Relaxed crystal structures

TlCoF4 (P4/mbm), relaxed in r2SCAN+U:
{"group": "P4/mbm", "cell": {"a": 5.344, "c": 6.27}, "sites": [["Tl", "2c", 0, 0.5, 0.5], ["Co", "2a", 0, 0, 0], ["F", "4e", 0, 0, 0.2937], ["F", "4g", 0.1867, 0.6867, 0]]}

LiCoF4 (P21/c), relaxed in r2SCAN+U:
{"group": "P2_1/c", "cell": {"a": 4.96, "b": 4.91, "c": 5.036, "beta": 83.19}, "sites": [["Co", "2a", 0, 0, 0], ["Li", "2d", 0.5, 0, 0.5], ["F", "4e", 0.8585, 0.3324, 0.1875], ["F", "4e", 0.3261, 0.1535, 0.8715]]}

LiCoF4 (P21212), relaxed in r2SCAN+U:
{"group": "P2_12_12", "cell": {"a": 4.921, "b": 4.583, "c": 5.547}, "sites": [["Co", "2a", 0, 0, 0.8853], ["Li", "2b", 0, 0.5, 0.4407], ["F", "4c", 0.1758, 0.2479, 0.119], ["F", "4c", 0.1731, 0.2206, 0.648]]}

LiCoF4 (Pnc2), relaxed in r2SCAN+U:
{"group": "Pnc2", "cell": {"a": 4.91, "b": 4.57, "c": 5.592}, "sites": [["Co", "2a", 0, 0, 0.17], ["Li", "2b", 0.5, 0, 0.855], ["F", "4c", 0.1637, 0.2581, 0.4093], ["F", "4c", 0.6904, 0.2183, 0.1468]]}

NaCoF4 (P21/c), relaxed in r2SCAN+U:
{"group": "P2_1/c", "cell": {"a": 5.401, "b": 5.051, "c": 5.353, "beta": 79.14}, "sites": [["Co", "2a", 0, 0, 0], ["Na", "2d", 0.5, 0, 0.5], ["F", "4e", 0.8766, 0.3024, 0.2272], ["F", "4e", 0.3095, 0.1438, 0.8928]]}

LiCo2F6 (C2/c), relaxed in r2SCAN+U:
{"group": "C2/c", "cell": {"a": 4.967, "b": 8.571, "c": 8.818, "beta": 90.26}, "sites": [["Li", "4e", 0, 0.3361, 0.25], ["Co", "4a", 0, 0, 0], ["Co", "4e", 0, 0.6667, 0.25], ["F", "8f", 0.1522, 0.1575, 0.1231], ["F", "8f", 0.1656, 0.1614, 0.627], ["F", "8f", 0.1778, 0.4992, 0.1262]]}

LiCoF4 (Pnc2), relaxed in PBE+U:
{"group": "Pnc2", "cell": {"a": 5.018, "b": 4.666, "c": 5.697}, "sites": [["Co", "2a", 0, 0, 0.17], ["Li", "2b", 0.5, 0, 0.8534], ["F", "4c", 0.1625, 0.2591, 0.4084], ["F", "4c", 0.6926, 0.2138, 0.1487]]}
